Relaxed structures: Fm-3m Rh(100) on R-3m NaYS2(10-14)

9 cells of Rh(100) on 2 of NaYS2(10-14), with [01-1] along [1-210]; the film is strained by −0.7% and −1.6% in the plane and +1.1% along its normal. The learned potential PET-MAD placed the film on the substrate, for up to three pairs of terminations. DFT then relaxed up to 6 Å on each side of the interface, with the rest of the substrate held and the rest of the film rigid, and the same atoms of each slab alone.

The interface (Na14Rh63S28Y14), relaxed in r2SCAN+rVV10:
119
Lattice="7.9174 0 0 0 7.9919 0 0 0 44.8" pbc="T T F"
S 1.982 6.346 7.037
S 5.941 6.346 7.037
S 1.98 2.053 7.235
S 5.938 2.053 7.235
Na 0.003 4.247 7.158
Na 3.962 4.247 7.158
Y 0.002 0.126 7.32
Y 3.96 0.126 7.32
S 0 0.292 9.96
S 3.959 0.292 9.96
Y 1.979 2.21 9.966
Y 5.938 2.21 9.966
Na 1.978 6.169 9.954
Na 5.936 6.169 9.954
S 3.958 4.085 10.056
S 7.916 4.085 10.056
S 1.979 2.248 12.726
S 5.938 2.248 12.726
Na 0 0.148 12.797
Na 3.959 0.148 12.797
Y 0 4.144 12.797
Y 3.959 4.144 12.797
S 1.979 6.041 12.868
S 5.938 6.041 12.868
S 0 4.208 15.539
S 3.959 4.208 15.539
Na 1.979 2.109 15.609
Na 5.938 2.109 15.609
Y 1.979 6.105 15.609
Y 5.938 6.105 15.609
S 0 0.01 15.68
S 3.959 0.01 15.68
Y 0 0.074 18.421
Y 3.959 0.074 18.421
Na 0 4.07 18.421
Na 3.959 4.07 18.421
S 1.979 6.169 18.351
S 5.938 6.169 18.351
S 1.979 1.971 18.492
S 5.938 1.971 18.492
S 0.014 0.109 21.14
S 3.946 0.109 21.14
Na 1.98 5.987 21.149
Y 5.939 2.033 21.208
Y 1.98 2.031 21.292
S 0.018 3.926 21.34
S 3.942 3.926 21.34
Na 5.939 5.994 21.258
S 5.939 1.899 23.867
Na 4.013 7.936 23.861
Na 7.865 7.937 23.862
S 1.981 2.007 24.102
Y 4.082 3.823 24.106
Y 7.797 3.822 24.107
S 5.941 5.883 24.251
S 1.984 5.963 24.95
Rh 5.944 2.001 26.23
Rh 0.672 1.997 26.346
Rh 3.297 1.998 26.347
Rh 5.942 4.662 26.356
Rh 5.943 7.32 26.364
Rh 0.675 4.679 26.514
Rh 3.293 4.68 26.515
Rh 0.673 7.326 26.485
Rh 3.295 7.326 26.485
Rh 4.627 0.681 28.237
Rh 7.259 0.681 28.236
Rh 4.633 3.322 28.249
Rh 7.253 3.322 28.248
Rh 1.984 0.674 28.334
Rh 1.984 3.31 28.327
Rh 4.633 6.012 28.334
Rh 7.252 6.012 28.333
Rh 1.984 6.023 28.413
Rh 0.653 2.002 30.21
Rh 3.315 2.002 30.21
Rh 5.943 2.003 30.2
Rh 0.653 4.657 30.22
Rh 3.315 4.656 30.22
Rh 5.943 4.656 30.202
Rh 0.65 7.345 30.239
Rh 3.317 7.345 30.239
Rh 5.943 7.352 30.21
Rh 1.984 0.672 32.152
Rh 4.623 0.672 32.152
Rh 7.262 0.672 32.152
Rh 1.984 3.336 32.152
Rh 4.623 3.336 32.152
Rh 7.262 3.336 32.152
Rh 1.984 6 32.152
Rh 4.623 6 32.152
Rh 7.262 6 32.152
Rh 0.666 2.005 34.066
Rh 3.305 2.005 34.066
Rh 5.944 2.005 34.066
Rh 0.666 4.669 34.066
Rh 3.305 4.669 34.066
Rh 5.944 4.669 34.066
Rh 0.666 7.333 34.066
Rh 3.305 7.333 34.066
Rh 5.944 7.333 34.066
Rh 1.986 0.67 35.974
Rh 4.625 0.67 35.974
Rh 7.265 0.67 35.974
Rh 1.986 3.334 35.974
Rh 4.625 3.334 35.974
Rh 7.265 3.334 35.974
Rh 1.986 5.998 35.974
Rh 4.625 5.998 35.974
Rh 7.265 5.998 35.974
Rh 0.67 2.002 37.812
Rh 3.309 2.002 37.812
Rh 5.948 2.002 37.812
Rh 0.67 4.666 37.812
Rh 3.309 4.666 37.812
Rh 5.948 4.666 37.812
Rh 0.67 7.329 37.812
Rh 3.309 7.329 37.812
Rh 5.948 7.329 37.812

The strained slab of Fm-3m Rh(100) alone (Rh63), relaxed in r2SCAN+rVV10:
63
Lattice="7.9174 0 0 0 7.9919 0 0 0 25.6" pbc="T T F"
Rh 0.664 1.987 7.087
Rh 3.303 1.987 7.087
Rh 5.942 1.987 7.087
Rh 0.664 4.651 7.087
Rh 3.303 4.651 7.086
Rh 5.942 4.651 7.086
Rh 0.664 7.315 7.087
Rh 3.303 7.315 7.086
Rh 5.942 7.315 7.086
Rh 1.983 0.655 8.95
Rh 4.622 0.655 8.95
Rh 7.261 0.655 8.95
Rh 1.983 3.319 8.95
Rh 4.622 3.319 8.95
Rh 7.261 3.319 8.95
Rh 1.983 5.983 8.95
Rh 7.261 5.983 8.95
Rh 4.622 5.983 8.95
Rh 0.663 1.987 10.866
Rh 3.303 1.987 10.866
Rh 5.942 1.987 10.866
Rh 0.663 4.651 10.866
Rh 3.303 4.651 10.866
Rh 5.942 4.651 10.866
Rh 0.663 7.315 10.866
Rh 3.303 7.315 10.866
Rh 5.942 7.315 10.866
Rh 1.982 0.655 12.801
Rh 4.622 0.655 12.801
Rh 7.261 0.655 12.801
Rh 1.982 3.319 12.801
Rh 4.622 3.319 12.801
Rh 7.261 3.319 12.801
Rh 1.982 5.983 12.801
Rh 4.622 5.983 12.801
Rh 7.261 5.983 12.801
Rh 0.664 1.987 14.715
Rh 3.303 1.987 14.715
Rh 5.943 1.987 14.715
Rh 0.664 4.651 14.715
Rh 3.303 4.651 14.715
Rh 5.943 4.651 14.715
Rh 0.664 7.315 14.715
Rh 3.303 7.315 14.715
Rh 5.943 7.315 14.715
Rh 1.985 0.653 16.623
Rh 4.624 0.653 16.623
Rh 7.263 0.653 16.623
Rh 1.985 3.317 16.623
Rh 4.624 3.317 16.623
Rh 7.263 3.317 16.623
Rh 1.985 5.981 16.623
Rh 4.624 5.981 16.623
Rh 7.263 5.981 16.623
Rh 0.669 1.984 18.461
Rh 3.308 1.984 18.461
Rh 5.947 1.984 18.461
Rh 0.669 4.648 18.461
Rh 3.308 4.648 18.461
Rh 5.947 4.648 18.461
Rh 0.669 7.312 18.461
Rh 3.308 7.312 18.461
Rh 5.947 7.312 18.461
